Relaxed structures from a DFT study of Bi at the coincidence interface of Cu(111) with Ru(0001)

They can include metastable forms and reference structures, such as a clean host or a free molecule. Learned potentials proposed many of the starting structures, and made any amorphous part.

A periodic cell (BiCu90Ru48), relaxed in r2SCAN with the first 25 atoms held:
139
Lattice="8.8487 2.1895 0 -6.3205 6.5684 0 0 0 23.3596" pbc="T T T"
Ru 1.865 1.82 19.224
Ru -0.64 2.51 19.224
Ru 6.286 2.876 19.211
Ru 3.736 3.631 19.201
Ru 1.248 4.398 19.211
Ru -1.245 5.075 19.206
Ru 5.706 5.415 19.201
Ru -3.764 5.81 19.211
Ru 3.176 6.228 19.201
Ru -6.305 6.564 19.224
Ru 0.625 6.946 19.206
Ru -1.931 7.631 19.206
Cu 0.414 1.442 21.442
Cu 3.009 1.428 21.478
Cu 5.542 1.465 21.459
Cu 1.751 3.516 21.503
Cu -0.872 3.696 21.478
Cu 6.797 3.752 21.503
Cu 0.398 5.747 21.459
Cu -4.779 5.815 21.503
Cu -2.171 5.871 21.459
Cu 1.633 7.959 21.478
Cu 4.341 3.645 21.597
Cu -3.459 3.742 21.597
Cu 2.886 5.696 21.597
Cu 1.689 0.742 0.16
Cu -2.119 2.924 0.209
Cu 0.395 2.897 0.16
Cu 2.968 2.906 0.209
Cu 5.531 2.897 0.22
Cu 8.024 2.888 0.159
Cu -3.394 5.147 0.221
Cu -0.876 5.103 0.174
Cu 1.648 5.051 0.221
Cu -2.087 7.307 0.174
Cu 0.428 7.253 0.174
Cu 2.938 7.266 0.209
Cu 4.212 5.095 0.276
Cu -0.846 2.158 2.228
Cu 1.675 2.196 2.229
Cu 4.228 2.192 2.244
Cu 6.771 2.16 2.234
Cu -2.119 4.37 2.244
Cu 0.396 4.356 2.237
Cu 1.696 6.543 2.244
Cu -5.873 6.562 2.228
Cu -3.363 6.588 2.237
Cu -0.838 6.557 2.22
Cu 2.942 4.366 2.285
Cu 5.488 4.359 2.283
Cu 4.222 6.567 2.284
Cu 0.434 1.454 4.293
Cu 2.938 1.488 4.269
Cu 5.494 1.456 4.264
Cu -3.357 3.633 4.331
Cu -0.849 3.603 4.271
Cu 4.217 3.645 4.331
Cu 6.756 3.615 4.312
Cu 1.673 3.655 4.314
Cu -4.6 5.847 4.312
Cu -2.099 5.832 4.265
Cu 0.436 5.828 4.267
Cu 2.968 5.838 4.333
Cu 1.742 8.026 4.268
Cu -0.826 5.021 6.243
Cu -2.161 7.337 6.239
Cu 0.516 7.34 6.239
Cu 1.696 0.744 6.364
Cu -2.095 2.87 6.381
Cu 0.431 2.901 6.369
Cu 2.932 2.947 6.379
Cu 5.48 2.913 6.369
Cu 8.046 2.917 6.366
Cu -3.341 5.089 6.368
Cu 1.709 5.123 6.374
Cu 4.231 5.105 6.402
Cu 3.012 7.312 6.381
Cu 4.128 2.288 8.449
Cu 6.809 2.306 8.441
Cu 0.52 4.285 8.448
Cu -3.465 6.542 8.436
Bi -0.815 6.571 8.393
Cu -0.801 2.184 8.479
Cu 1.692 2.174 8.475
Cu -2.116 4.238 8.455
Cu 2.964 4.419 8.477
Cu 5.466 4.354 8.476
Cu 4.273 6.547 8.476
Cu -5.877 6.59 8.477
Cu 1.849 6.614 8.46
Cu 2.899 1.324 10.538
Cu 5.354 1.569 10.54
Cu -2.068 5.669 10.547
Cu 0.445 1.459 10.593
Cu -3.316 3.588 10.589
Cu -0.669 3.653 10.554
Cu 1.767 3.658 10.56
Cu 4.153 3.662 10.585
Cu 6.719 3.709 10.556
Cu -4.621 5.771 10.554
Cu 0.602 5.939 10.561
Cu 3.018 5.899 10.595
Cu 1.641 8.166 10.55
Ru 3.399 2.188 12.831
Ru 0.824 2.882 12.819
Ru 7.814 3.247 12.818
Ru -1.722 3.636 12.832
Ru 5.298 3.997 12.835
Ru 2.731 4.688 12.836
Ru 4.607 6.562 12.837
Ru -4.851 6.929 12.819
Ru 2.105 7.232 12.831
Ru 0.175 5.403 12.884
Ru -2.346 6.222 12.887
Ru -0.376 7.991 12.883
Ru 1.892 1.807 14.942
Ru -0.643 2.528 14.942
Ru 6.319 2.901 14.95
Ru -1.283 5.08 14.948
Ru 0.637 6.901 14.948
Ru -1.9 7.653 14.946
Ru 2.528 8.73 14.944
Ru 3.789 3.635 14.961
Ru 1.263 4.35 14.954
Ru 5.674 5.447 14.961
Ru -3.806 5.815 14.955
Ru 3.162 6.174 14.965
Ru 3.362 2.169 17.102
Ru 0.833 2.901 17.102
Ru 7.788 3.257 17.103
Ru -1.69 3.623 17.102
Ru 5.257 3.984 17.12
Ru 2.728 4.73 17.12
Ru 0.2 5.457 17.086
Ru -2.317 6.185 17.088
Ru 4.639 6.547 17.122
Ru -4.846 6.915 17.104
Ru 2.103 7.28 17.102
Ru -0.428 8.001 17.087

A slab (BiCu91Ru48), relaxed in r2SCAN with the first 25 atoms held:
140
Lattice="8.8487 2.1895 0 -6.3205 6.5684 0 0 0 34.05" pbc="T T F"
Ru 1.866 1.82 12.896
Ru -0.639 2.51 12.896
Ru 6.286 2.876 12.884
Ru 3.737 3.631 12.874
Ru 1.248 4.398 12.884
Ru -1.245 5.075 12.879
Ru 5.706 5.415 12.874
Ru -3.764 5.81 12.884
Ru 3.176 6.228 12.874
Ru -6.305 6.564 12.896
Ru 0.625 6.947 12.879
Ru -1.93 7.631 12.879
Cu 0.414 1.442 15.114
Cu 5.542 1.466 15.132
Cu 0.399 5.747 15.132
Cu -2.17 5.871 15.132
Cu 3.009 1.429 15.15
Cu 1.751 3.516 15.176
Cu -0.872 3.696 15.15
Cu 6.798 3.752 15.176
Cu -4.779 5.815 15.176
Cu 1.633 7.959 15.15
Cu 4.342 3.646 15.269
Cu -3.458 3.742 15.269
Cu 2.887 5.697 15.269
Bi 0.41 1.439 4.234
Ru 3.373 2.178 6.5
Ru 0.836 2.926 6.485
Ru 7.761 3.256 6.489
Ru -1.707 3.639 6.499
Ru 5.253 3.996 6.517
Ru 2.731 4.729 6.517
Ru 0.199 5.458 6.511
Ru -2.325 6.184 6.512
Ru 4.627 6.546 6.517
Ru -4.836 6.899 6.486
Ru 2.096 7.266 6.499
Ru -0.434 8.008 6.512
Ru 1.888 1.809 8.613
Ru -0.644 2.537 8.614
Ru 6.301 2.9 8.638
Ru 3.778 3.634 8.596
Ru 1.258 4.37 8.636
Ru -1.27 5.088 8.59
Ru 5.678 5.45 8.595
Ru -3.796 5.813 8.636
Ru 3.157 6.188 8.595
Ru 0.624 6.92 8.59
Ru -1.91 7.644 8.591
Ru 2.52 8.738 8.614
Ru 3.362 2.171 10.773
Ru 0.833 2.906 10.771
Ru 7.785 3.262 10.772
Ru -1.692 3.631 10.773
Ru 5.253 3.991 10.79
Ru 2.73 4.735 10.789
Ru 0.199 5.464 10.755
Ru -2.316 6.186 10.754
Ru 4.636 6.547 10.789
Ru -4.848 6.916 10.771
Ru 2.099 7.281 10.773
Ru -0.433 8.002 10.756
Cu 1.681 0.729 17.213
Cu 0.393 2.889 17.213
Cu 8.016 2.883 17.212
Cu -0.877 5.095 17.229
Cu 0.42 7.249 17.229
Cu -2.094 7.295 17.229
Cu -2.122 2.916 17.257
Cu 2.961 2.894 17.257
Cu 5.521 2.888 17.269
Cu 1.643 5.047 17.269
Cu -3.395 5.136 17.27
Cu 4.206 5.087 17.315
Cu 2.929 7.26 17.257
Cu 6.75 2.149 19.31
Cu -0.855 2.153 19.299
Cu 1.669 2.17 19.298
Cu 4.213 2.168 19.314
Cu 0.392 4.344 19.309
Cu 2.932 4.349 19.332
Cu 5.475 4.347 19.332
Cu -2.125 4.357 19.314
Cu -5.9 6.544 19.299
Cu -0.852 6.542 19.303
Cu 1.676 6.531 19.313
Cu 4.205 6.55 19.332
Cu -3.378 6.563 19.31
Cu 0.408 1.426 21.369
Cu 2.936 1.433 21.374
Cu 5.467 1.426 21.374
Cu -3.384 3.616 21.386
Cu -0.861 3.611 21.374
Cu 1.666 3.615 21.378
Cu 4.2 3.616 21.386
Cu 6.732 3.611 21.378
Cu -4.645 5.811 21.379
Cu -2.121 5.808 21.374
Cu 0.406 5.803 21.374
Cu 2.937 5.805 21.386
Cu 1.679 7.992 21.374
Cu 1.669 0.697 23.439
Cu -2.123 2.883 23.443
Cu 0.403 2.883 23.439
Cu 2.932 2.886 23.443
Cu 5.462 2.884 23.442
Cu 7.991 2.883 23.439
Cu -3.387 5.075 23.442
Cu -0.86 5.073 23.438
Cu 1.667 5.074 23.442
Cu 4.197 5.074 23.447
Cu -2.123 7.265 23.438
Cu 0.406 7.263 23.438
Cu 2.935 7.264 23.443
Cu -0.862 2.146 25.498
Cu 1.665 2.147 25.498
Cu 4.194 2.147 25.497
Cu 6.723 2.147 25.497
Cu -2.126 4.336 25.498
Cu 0.401 4.336 25.497
Cu 2.93 4.337 25.5
Cu 5.459 4.335 25.5
Cu -5.917 6.526 25.498
Cu -3.39 6.527 25.497
Cu -0.862 6.526 25.495
Cu 1.667 6.526 25.498
Cu 4.195 6.526 25.501
Cu 0.402 1.414 27.54
Cu 2.93 1.414 27.538
Cu 5.459 1.414 27.538
Cu -3.389 3.603 27.541
Cu -0.862 3.603 27.539
Cu 1.666 3.604 27.54
Cu 4.194 3.603 27.541
Cu 6.723 3.603 27.541
Cu -4.654 5.793 27.54
Cu -2.126 5.793 27.538
Cu 0.402 5.793 27.538
Cu 2.93 5.793 27.541
Cu 1.667 7.982 27.539

A slab (BiCu91Ru48), relaxed in r2SCAN with the first 25 atoms held:
140
Lattice="8.8487 2.1895 0 -6.3205 6.5684 0 0 0 34.05" pbc="T T F"
Ru 1.866 1.82 12.896
Ru -0.639 2.51 12.896
Ru 6.286 2.876 12.884
Ru 3.737 3.631 12.874
Ru 1.248 4.398 12.884
Ru -1.245 5.075 12.879
Ru 5.706 5.415 12.874
Ru -3.764 5.81 12.884
Ru 3.176 6.228 12.874
Ru -6.305 6.564 12.896
Ru 0.625 6.947 12.879
Ru -1.93 7.631 12.879
Cu 0.414 1.442 15.114
Cu 5.542 1.466 15.132
Cu 0.399 5.747 15.132
Cu -2.17 5.871 15.132
Cu 3.009 1.429 15.15
Cu 1.751 3.516 15.176
Cu -0.872 3.696 15.15
Cu 6.798 3.752 15.176
Cu -4.779 5.815 15.176
Cu 1.633 7.959 15.15
Cu 4.342 3.646 15.269
Cu -3.458 3.742 15.269
Cu 2.887 5.697 15.269
Bi 6.31 2.894 4.255
Ru -1.007 1.09 6.479
Ru 3.343 2.17 6.515
Ru 0.833 2.898 6.509
Ru -1.693 3.644 6.516
Ru 5.217 4.037 6.482
Ru 2.728 4.731 6.512
Ru 0.197 5.452 6.506
Ru -2.327 6.182 6.507
Ru 4.621 6.549 6.512
Ru -4.854 6.921 6.511
Ru 2.11 7.269 6.513
Ru -0.45 7.952 6.478
Ru 1.886 1.808 8.612
Ru -0.639 2.536 8.62
Ru 6.311 2.902 8.603
Ru 3.78 3.634 8.611
Ru 1.256 4.361 8.598
Ru -1.273 5.088 8.599
Ru 5.678 5.455 8.613
Ru -3.803 5.819 8.598
Ru 3.154 6.187 8.604
Ru 0.625 6.915 8.606
Ru -1.908 7.645 8.606
Ru 2.523 8.741 8.62
Ru -2.319 6.184 10.749
Ru 3.359 2.17 10.78
Ru 0.834 2.908 10.777
Ru 7.782 3.262 10.778
Ru -1.69 3.631 10.781
Ru 5.255 3.987 10.785
Ru 2.728 4.735 10.783
Ru 0.202 5.461 10.75
Ru 4.636 6.55 10.784
Ru -4.847 6.915 10.778
Ru 2.101 7.282 10.781
Ru -0.432 8.007 10.751
Cu 1.682 0.729 17.213
Cu 0.392 2.889 17.213
Cu 8.016 2.884 17.212
Cu -0.877 5.095 17.229
Cu 0.42 7.249 17.229
Cu -2.093 7.296 17.229
Cu -2.122 2.917 17.258
Cu 2.962 2.894 17.257
Cu 5.521 2.888 17.27
Cu 1.644 5.048 17.27
Cu -3.395 5.136 17.271
Cu 4.207 5.087 17.314
Cu 2.929 7.261 17.257
Cu -0.855 2.155 19.3
Cu 1.67 2.171 19.298
Cu 4.214 2.169 19.316
Cu 6.751 2.15 19.309
Cu 0.392 4.345 19.309
Cu 5.476 4.348 19.333
Cu -2.124 4.358 19.316
Cu 2.934 4.35 19.332
Cu -5.899 6.545 19.299
Cu -0.852 6.542 19.303
Cu 1.676 6.533 19.315
Cu -3.377 6.564 19.31
Cu 4.205 6.55 19.332
Cu 0.409 1.428 21.369
Cu 2.936 1.435 21.375
Cu 5.468 1.427 21.375
Cu -3.383 3.617 21.386
Cu -0.86 3.613 21.375
Cu 1.667 3.617 21.378
Cu 4.201 3.618 21.386
Cu 6.733 3.612 21.379
Cu -4.644 5.812 21.379
Cu -2.12 5.81 21.375
Cu 0.407 5.804 21.375
Cu 2.937 5.807 21.387
Cu 1.68 7.994 21.375
Cu 1.67 0.699 23.44
Cu -2.122 2.884 23.443
Cu 0.404 2.885 23.439
Cu 2.933 2.888 23.443
Cu 5.463 2.885 23.443
Cu 7.992 2.885 23.44
Cu -3.386 5.077 23.443
Cu -0.859 5.075 23.439
Cu 1.669 5.075 23.443
Cu 4.198 5.076 23.448
Cu -2.122 7.267 23.439
Cu 0.407 7.265 23.439
Cu 2.936 7.266 23.444
Cu -0.861 2.148 25.499
Cu 1.667 2.149 25.499
Cu 4.195 2.149 25.499
Cu 6.725 2.148 25.498
Cu -2.125 4.338 25.499
Cu 0.402 4.338 25.498
Cu 2.931 4.338 25.502
Cu 5.46 4.338 25.502
Cu -5.916 6.528 25.499
Cu -3.389 6.529 25.498
Cu -0.861 6.528 25.496
Cu 1.668 6.528 25.499
Cu 4.196 6.528 25.502
Cu 0.403 1.416 27.541
Cu 2.931 1.417 27.541
Cu 5.46 1.416 27.54
Cu -3.388 3.605 27.543
Cu -0.861 3.605 27.541
Cu 1.667 3.606 27.541
Cu 4.196 3.606 27.543
Cu 6.724 3.605 27.542
Cu -4.652 5.796 27.541
Cu -2.124 5.795 27.539
Cu 0.403 5.795 27.539
Cu 2.932 5.795 27.543
Cu 1.668 7.985 27.541

A slab (BiCu90Ru48), relaxed in r2SCAN with the first 25 atoms held:
139
Lattice="8.8487 2.1895 0 -6.3205 6.5684 0 0 0 34.05" pbc="T T F"
Ru 1.866 1.82 12.896
Ru -0.639 2.51 12.896
Ru 6.286 2.876 12.884
Ru 3.737 3.631 12.874
Ru 1.248 4.398 12.884
Ru -1.245 5.075 12.879
Ru 5.706 5.415 12.874
Ru -3.764 5.81 12.884
Ru 3.176 6.228 12.874
Ru -6.305 6.564 12.896
Ru 0.625 6.947 12.879
Ru -1.93 7.631 12.879
Cu 0.414 1.442 15.114
Cu 5.542 1.466 15.132
Cu 0.399 5.747 15.132
Cu -2.17 5.871 15.132
Cu 3.009 1.429 15.15
Cu 1.751 3.516 15.176
Cu -0.872 3.696 15.15
Cu 6.798 3.752 15.176
Cu -4.779 5.815 15.176
Cu 1.633 7.959 15.15
Cu 4.342 3.646 15.269
Cu -3.458 3.742 15.269
Cu 2.887 5.697 15.269
Ru 3.356 2.174 6.51
Ru 0.827 2.9 6.51
Ru 7.784 3.263 6.51
Ru -1.699 3.627 6.51
Ru 5.254 3.995 6.513
Ru 2.726 4.726 6.513
Ru 0.198 5.454 6.507
Ru -2.33 6.186 6.507
Ru 4.624 6.549 6.513
Ru -4.856 6.918 6.511
Ru 2.098 7.28 6.51
Ru -0.433 8.01 6.507
Ru 1.884 1.807 8.614
Ru -0.643 2.535 8.614
Ru 6.309 2.902 8.608
Ru 3.78 3.633 8.606
Ru 1.255 4.361 8.608
Ru -1.275 5.088 8.601
Ru 5.677 5.453 8.606
Ru -3.803 5.819 8.608
Ru 3.152 6.186 8.606
Ru 0.624 6.917 8.6
Ru -1.909 7.646 8.601
Ru 2.519 8.741 8.614
Ru 3.361 2.171 10.775
Ru 0.832 2.907 10.781
Ru 7.785 3.262 10.781
Ru -1.691 3.63 10.776
Ru 5.254 3.989 10.789
Ru 2.728 4.734 10.788
Ru 0.201 5.462 10.754
Ru -2.319 6.185 10.754
Ru 4.636 6.55 10.788
Ru -4.848 6.915 10.781
Ru 2.1 7.283 10.776
Ru -0.433 8.005 10.755
Cu 1.679 0.728 17.214
Cu 0.393 2.888 17.212
Cu 8.015 2.882 17.214
Cu -0.878 5.095 17.229
Cu 0.42 7.249 17.23
Cu -2.095 7.294 17.229
Cu -2.121 2.914 17.259
Cu 2.961 2.893 17.258
Cu 5.52 2.886 17.268
Cu 1.643 5.045 17.27
Cu -3.395 5.135 17.27
Cu 4.205 5.086 17.315
Cu 2.928 7.259 17.255
Cu -0.852 2.152 19.3
Cu 1.671 2.167 19.299
Cu 4.215 2.164 19.314
Cu 6.748 2.151 19.311
Cu 0.39 4.341 19.307
Cu 2.933 4.347 19.332
Cu 5.474 4.346 19.332
Cu -2.126 4.355 19.315
Cu -5.902 6.538 19.3
Cu -0.852 6.54 19.303
Cu 1.675 6.529 19.314
Cu 4.204 6.549 19.331
Cu -3.378 6.562 19.31
Cu 0.412 1.419 21.37
Cu 2.938 1.429 21.375
Cu 5.468 1.422 21.377
Cu -3.384 3.616 21.388
Cu -0.862 3.609 21.376
Cu 1.664 3.612 21.372
Cu 4.201 3.612 21.38
Cu 6.735 3.614 21.38
Cu -4.644 5.809 21.381
Cu -2.121 5.806 21.374
Cu 0.403 5.798 21.376
Cu 2.937 5.804 21.382
Cu 1.673 7.988 21.377
Cu 1.677 0.69 23.448
Cu 0.406 2.876 23.433
Cu 2.932 2.882 23.437
Cu 5.463 2.882 23.437
Cu 7.992 2.878 23.439
Cu -3.385 5.072 23.449
Cu -0.863 5.067 23.444
Cu 1.669 5.067 23.436
Cu 4.196 5.068 23.441
Cu -2.121 7.257 23.444
Cu 0.401 7.253 23.445
Cu 2.932 7.257 23.437
Cu -2.125 2.885 23.453
Cu -0.863 2.149 25.488
Cu 1.668 2.139 25.493
Cu 4.192 2.14 25.489
Cu 6.718 2.138 25.487
Cu 0.401 4.334 25.489
Cu 2.93 4.332 25.489
Cu 5.46 4.336 25.496
Cu -2.125 4.355 25.526
Cu -5.911 6.519 25.488
Cu -3.372 6.511 25.523
Cu -0.88 6.512 25.52
Cu 1.662 6.521 25.493
Cu 4.198 6.521 25.492
Cu 0.394 1.41 27.523
Cu 2.914 1.437 27.543
Cu 5.474 1.437 27.54
Cu -3.409 3.571 27.543
Cu -0.846 3.568 27.542
Cu 1.672 3.594 27.523
Cu 4.192 3.606 27.525
Cu 6.724 3.592 27.523
Cu -4.69 5.788 27.539
Cu 0.431 5.786 27.54
Cu 2.921 5.783 27.524
Cu 1.669 7.982 27.521
Bi -2.129 5.787 28.549

A slab (BiCu91Ru48), relaxed in r2SCAN with the first 25 atoms held:
140
Lattice="8.8487 2.1895 0 -6.3205 6.5684 0 0 0 34.05" pbc="T T F"
Ru 1.866 1.82 12.896
Ru -0.639 2.51 12.896
Ru 6.286 2.876 12.884
Ru 3.737 3.631 12.874
Ru 1.248 4.398 12.884
Ru -1.245 5.075 12.879
Ru 5.706 5.415 12.874
Ru -3.764 5.81 12.884
Ru 3.176 6.228 12.874
Ru -6.305 6.564 12.896
Ru 0.625 6.947 12.879
Ru -1.93 7.631 12.879
Cu 0.414 1.442 15.114
Cu 5.542 1.466 15.132
Cu 0.399 5.747 15.132
Cu -2.17 5.871 15.132
Cu 3.009 1.429 15.15
Cu 1.751 3.516 15.176
Cu -0.872 3.696 15.15
Cu 6.798 3.752 15.176
Cu -4.779 5.815 15.176
Cu 1.633 7.959 15.15
Cu 4.342 3.646 15.269
Cu -3.458 3.742 15.269
Cu 2.887 5.697 15.269
Ru 3.356 2.174 6.507
Ru 0.828 2.9 6.507
Ru 7.784 3.263 6.508
Ru -1.699 3.627 6.508
Ru 5.254 3.994 6.51
Ru 2.727 4.726 6.51
Ru 0.198 5.454 6.504
Ru -2.33 6.185 6.505
Ru 4.624 6.549 6.511
Ru -4.856 6.918 6.508
Ru 2.098 7.28 6.507
Ru -0.433 8.009 6.504
Ru 1.885 1.807 8.612
Ru -0.643 2.535 8.612
Ru 6.309 2.902 8.606
Ru 3.78 3.632 8.605
Ru 1.255 4.361 8.606
Ru -1.275 5.088 8.599
Ru 5.677 5.453 8.605
Ru -3.803 5.819 8.606
Ru 3.152 6.186 8.604
Ru 0.624 6.916 8.599
Ru -1.909 7.647 8.599
Ru 2.519 8.74 8.612
Ru 3.361 2.171 10.776
Ru 0.833 2.907 10.78
Ru 7.784 3.262 10.78
Ru -1.691 3.63 10.776
Ru 5.255 3.989 10.788
Ru 2.728 4.734 10.787
Ru 0.201 5.462 10.753
Ru -2.319 6.185 10.752
Ru 4.636 6.55 10.787
Ru -4.848 6.915 10.78
Ru 2.1 7.283 10.776
Ru -0.432 8.005 10.753
Cu 1.681 0.73 17.213
Cu 0.392 2.891 17.213
Cu 8.015 2.883 17.211
Cu -0.877 5.096 17.229
Cu 0.419 7.25 17.229
Cu -2.094 7.297 17.228
Cu -2.122 2.917 17.258
Cu 2.962 2.894 17.258
Cu 5.52 2.889 17.274
Cu 1.643 5.047 17.27
Cu -3.395 5.137 17.271
Cu 4.206 5.087 17.312
Cu 2.929 7.261 17.258
Cu -0.855 2.154 19.3
Cu 1.668 2.172 19.297
Cu 4.212 2.169 19.317
Cu 6.751 2.151 19.312
Cu 0.392 4.345 19.312
Cu -2.125 4.359 19.314
Cu 2.933 4.352 19.332
Cu 5.474 4.351 19.335
Cu -5.901 6.545 19.297
Cu -0.853 6.543 19.305
Cu 1.676 6.532 19.313
Cu -3.377 6.566 19.309
Cu 4.205 6.55 19.332
Cu 0.41 1.425 21.371
Cu 2.932 1.435 21.374
Cu 5.466 1.429 21.375
Cu -3.382 3.622 21.387
Cu -0.862 3.613 21.374
Cu 1.667 3.617 21.378
Cu 4.201 3.619 21.388
Cu 6.732 3.612 21.38
Cu -4.645 5.814 21.374
Cu -2.125 5.811 21.377
Cu 0.405 5.806 21.373
Cu 2.939 5.811 21.39
Cu 1.681 7.992 21.374
Cu 1.672 0.694 23.449
Cu -2.125 2.884 23.439
Cu 0.403 2.882 23.433
Cu 2.933 2.888 23.439
Cu 7.991 2.879 23.44
Cu -0.863 5.077 23.432
Cu 1.67 5.077 23.436
Cu 4.202 5.08 23.448
Cu -2.128 7.271 23.439
Cu 0.406 7.267 23.434
Cu 5.462 2.886 23.451
Cu -3.394 5.079 23.452
Cu 2.939 7.273 23.452
Cu -0.861 2.149 25.493
Cu 6.724 2.144 25.503
Cu 1.667 2.153 25.494
Cu 4.188 2.153 25.504
Cu -2.125 4.338 25.493
Cu 0.401 4.34 25.486
Cu 2.929 4.341 25.497
Cu 5.463 4.343 25.507
Cu -5.915 6.543 25.52
Cu -3.379 6.521 25.519
Cu -0.864 6.529 25.49
Cu 1.665 6.53 25.492
Cu 4.182 6.525 25.522
Cu 2.944 1.398 27.544
Cu 5.456 1.428 27.543
Cu -3.414 3.604 27.544
Cu -0.918 3.574 27.539
Cu 1.718 3.575 27.543
Cu 4.204 3.602 27.544
Cu 6.713 3.598 27.544
Cu 0.402 5.86 27.537
Cu 1.676 8.007 27.544
Cu 0.406 1.43 27.585
Cu -4.654 5.797 27.553
Cu -2.117 5.784 27.584
Cu 2.915 5.794 27.584
Bi 0.393 4.343 29.654

A slab (BiCu91Ru48), relaxed in r2SCAN with the first 25 atoms held:
140
Lattice="8.8487 2.1895 0 -6.3205 6.5684 0 0 0 34.05" pbc="T T F"
Ru 1.866 1.82 12.896
Ru -0.639 2.51 12.896
Ru 6.286 2.876 12.884
Ru 3.737 3.631 12.874
Ru 1.248 4.398 12.884
Ru -1.245 5.075 12.879
Ru 5.706 5.415 12.874
Ru -3.764 5.81 12.884
Ru 3.176 6.228 12.874
Ru -6.305 6.564 12.896
Ru 0.625 6.947 12.879
Ru -1.93 7.631 12.879
Cu 0.414 1.442 15.114
Cu 5.542 1.466 15.132
Cu 0.399 5.747 15.132
Cu -2.17 5.871 15.132
Cu 3.009 1.429 15.15
Cu 1.751 3.516 15.176
Cu -0.872 3.696 15.15
Cu 6.798 3.752 15.176
Cu -4.779 5.815 15.176
Cu 1.633 7.959 15.15
Cu 4.342 3.646 15.269
Cu -3.458 3.742 15.269
Cu 2.887 5.697 15.269
Ru 3.357 2.174 6.508
Ru 0.827 2.9 6.508
Ru 7.784 3.263 6.508
Ru -1.699 3.627 6.508
Ru 5.254 3.995 6.511
Ru 2.726 4.726 6.51
Ru 0.198 5.454 6.504
Ru -2.33 6.186 6.505
Ru 4.624 6.55 6.511
Ru -4.857 6.917 6.508
Ru 2.098 7.28 6.507
Ru -0.433 8.01 6.504
Ru 1.884 1.808 8.612
Ru -0.643 2.534 8.613
Ru 6.309 2.902 8.607
Ru 3.78 3.633 8.605
Ru 1.255 4.361 8.606
Ru -1.275 5.088 8.6
Ru 5.677 5.453 8.604
Ru -3.803 5.819 8.606
Ru 3.152 6.186 8.604
Ru 0.624 6.916 8.598
Ru -1.909 7.646 8.599
Ru 2.519 8.74 8.612
Ru 3.361 2.171 10.775
Ru 0.832 2.907 10.78
Ru 7.784 3.262 10.782
Ru -1.691 3.63 10.775
Ru 5.255 3.99 10.787
Ru 2.728 4.734 10.788
Ru 0.201 5.462 10.753
Ru -2.319 6.185 10.754
Ru 4.636 6.549 10.787
Ru -4.848 6.915 10.78
Ru 2.1 7.283 10.775
Ru -0.432 8.005 10.754
Cu 1.682 0.729 17.212
Cu 0.393 2.889 17.213
Cu 8.015 2.884 17.213
Cu -0.878 5.097 17.227
Cu 0.419 7.25 17.233
Cu -2.094 7.296 17.229
Cu -2.121 2.917 17.259
Cu 2.962 2.895 17.257
Cu 5.521 2.888 17.269
Cu 1.644 5.048 17.27
Cu -3.395 5.137 17.271
Cu 4.206 5.087 17.316
Cu 2.929 7.259 17.256
Cu -0.854 2.155 19.302
Cu 1.67 2.171 19.297
Cu 4.215 2.17 19.312
Cu 6.751 2.153 19.312
Cu 0.389 4.345 19.305
Cu 5.475 4.349 19.334
Cu -2.125 4.358 19.316
Cu 2.932 4.35 19.334
Cu -5.899 6.543 19.296
Cu -0.854 6.542 19.305
Cu 1.677 6.532 19.316
Cu -3.378 6.565 19.313
Cu 4.205 6.552 19.333
Cu 0.412 1.424 21.367
Cu 2.937 1.44 21.373
Cu 5.466 1.429 21.372
Cu -3.383 3.618 21.39
Cu -0.861 3.612 21.376
Cu 1.661 3.616 21.375
Cu 4.2 3.619 21.387
Cu 6.732 3.615 21.382
Cu -4.643 5.812 21.383
Cu -2.123 5.809 21.378
Cu 0.406 5.802 21.372
Cu 2.939 5.806 21.39
Cu 1.682 7.995 21.373
Cu 1.679 0.7 23.44
Cu 0.4 2.877 23.44
Cu 2.926 2.896 23.444
Cu 5.463 2.89 23.44
Cu 7.994 2.886 23.436
Cu -0.863 5.072 23.436
Cu 1.667 5.073 23.439
Cu -2.125 7.268 23.434
Cu 0.407 7.264 23.423
Cu 2.94 7.264 23.441
Cu -2.123 2.887 23.458
Cu -3.388 5.075 23.457
Cu 4.201 5.075 23.462
Cu -0.868 2.133 25.515
Cu 1.666 2.15 25.498
Cu 6.724 2.142 25.488
Cu 4.191 2.158 25.486
Cu -2.122 4.347 25.519
Cu 0.396 4.332 25.485
Cu 5.464 4.331 25.522
Cu 2.92 4.353 25.517
Cu -5.909 6.528 25.488
Cu -3.372 6.531 25.514
Cu -0.856 6.532 25.485
Cu 1.661 6.533 25.489
Cu 4.187 6.528 25.522
Cu 0.416 1.421 27.546
Cu 2.918 1.427 27.544
Cu 5.396 1.455 27.529
Cu -0.873 3.576 27.546
Cu 1.662 3.591 27.546
Cu 4.174 3.63 27.548
Cu 0.4 5.722 27.53
Cu -4.623 5.801 27.546
Cu 1.731 8.018 27.532
Cu -3.39 3.605 27.553
Cu 6.718 3.585 27.589
Cu -2.106 5.801 27.585
Cu 2.916 5.81 27.588
Bi 0.396 7.254 29.637
